Relaxed surfaces of SmCoC2 (Amm2)

Miller indices refer to the conventional cell with roughly a = 3.7 Å, b = 4.5 Å, c = 6.0 Å. A slab's termination, or an adsorbate's site, needn't be the most stable one. Unless it was free, the lattice is the bulk crystal's, which may come from another functional.

A (100) slab (8 C, 4 Co and 4 Sm atoms), relaxed in RPBE:
16
Lattice="4.5482 0 0 0 6.0783 0 0 0 22.9777" pbc="T T F"
Sm 0 0.015 8.075
C 1.588 1.183 9.62
C 2.96 1.183 9.62
Co 0 2.334 9.621
C 0.692 4.199 9.584
C 3.856 4.199 9.584
Co 2.274 5.372 9.553
Sm 2.274 3.054 11.329
Sm 0 0.014 11.649
C 1.582 1.16 13.393
C 2.966 1.16 13.393
Co 0 2.333 13.424
C 0.686 4.222 13.358
C 3.862 4.222 13.358
Co 2.274 5.373 13.357
Sm 2.274 3.054 14.903

A (100) slab with H added as an adsorbate (16 C, 8 Co, 1 H and 8 Sm atoms), relaxed in RPBE with the first 18 atoms held:
33
Lattice="4.5482 6.0783 0 -4.5482 6.0783 0 0 0 22.9777" pbc="T T F"
Sm 0 0.015 6.825
Sm 0 6.093 6.825
C -0.692 4.199 8.334
C 0.692 4.199 8.334
Co -2.274 5.372 8.303
Co 2.274 5.372 8.303
C -0.692 10.277 8.334
C 0.692 10.277 8.334
Co 0 2.334 8.371
C -2.96 7.261 8.37
C -1.588 7.261 8.37
C 1.588 7.261 8.37
C 2.96 7.261 8.37
Co 0 8.413 8.371
Sm -2.274 3.054 10.079
Sm 2.274 3.054 10.079
Sm 0 0.014 10.399
Sm 0 6.093 10.399
Co 0 2.334 12.009
C -0.687 4.232 12.019
C 0.687 4.232 12.019
Co -2.271 5.366 12.1
Co 2.271 5.366 12.1
C -2.967 7.235 12.092
C 2.967 7.235 12.092
C -1.592 7.267 12.18
C 1.592 7.267 12.18
Co 0 8.396 12.232
C -0.687 10.27 12.178
C 0.687 10.27 12.178
Sm -2.021 3.061 13.717
Sm 2.021 3.061 13.717
H 0 3.093 15.085

A (100) slab with H added as an adsorbate (16 C, 8 Co, 1 H and 8 Sm atoms), relaxed in RPBE with the first 18 atoms held:
33
Lattice="4.5482 6.0783 0 -4.5482 6.0783 0 0 0 22.9777" pbc="T T F"
Sm 0 0.015 6.825
Sm 0 6.093 6.825
C -0.692 4.199 8.334
C 0.692 4.199 8.334
Co -2.274 5.372 8.303
Co 2.274 5.372 8.303
C -0.692 10.277 8.334
C 0.692 10.277 8.334
Co 0 2.334 8.371
C -2.96 7.261 8.37
C -1.588 7.261 8.37
C 1.588 7.261 8.37
C 2.96 7.261 8.37
Co 0 8.413 8.371
Sm -2.274 3.054 10.079
Sm 2.274 3.054 10.079
Sm 0 0.014 10.399
Sm 0 6.093 10.399
Co 2.274 5.376 12.049
Co -0.012 2.337 12.135
C -0.688 4.223 12.119
C 0.686 4.214 12.08
Co -2.274 5.374 12.108
C 1.582 7.241 12.139
C 2.967 7.241 12.139
C -2.962 7.258 12.114
C -1.587 7.258 12.114
Co 0.012 8.415 12.135
C -0.686 10.292 12.08
C 0.688 10.301 12.119
Sm -2.274 3.053 13.658
Sm 2.274 3.075 13.744
H 2.274 3.194 15.886

A (100) slab with N added as an adsorbate (16 C, 8 Co, 1 N and 8 Sm atoms), relaxed in RPBE with the first 18 atoms held:
33
Lattice="4.5482 6.0783 0 -4.5482 6.0783 0 0 0 22.9777" pbc="T T F"
Sm 0 0.015 6.825
Sm 0 6.093 6.825
C -0.692 4.199 8.334
C 0.692 4.199 8.334
Co -2.274 5.372 8.303
Co 2.274 5.372 8.303
C -0.692 10.277 8.334
C 0.692 10.277 8.334
Co 0 2.334 8.371
C -2.96 7.261 8.37
C -1.588 7.261 8.37
C 1.588 7.261 8.37
C 2.96 7.261 8.37
Co 0 8.413 8.371
Sm -2.274 3.054 10.079
Sm 2.274 3.054 10.079
Sm 0 0.014 10.399
Sm 0 6.093 10.399
C -0.681 4.223 12.039
C 0.681 4.222 12.038
Co -2.263 5.338 12.073
Co 2.263 5.339 12.073
C -2.934 7.24 12.073
C 2.934 7.24 12.073
C -0.684 10.286 12.109
C 0.684 10.286 12.109
C -1.577 7.28 12.156
C 1.577 7.28 12.156
Co 0 8.399 12.181
Co 0 2.25 12.279
Sm -2.076 3.032 13.859
Sm 2.077 3.033 13.858
N 0 2.493 14.313
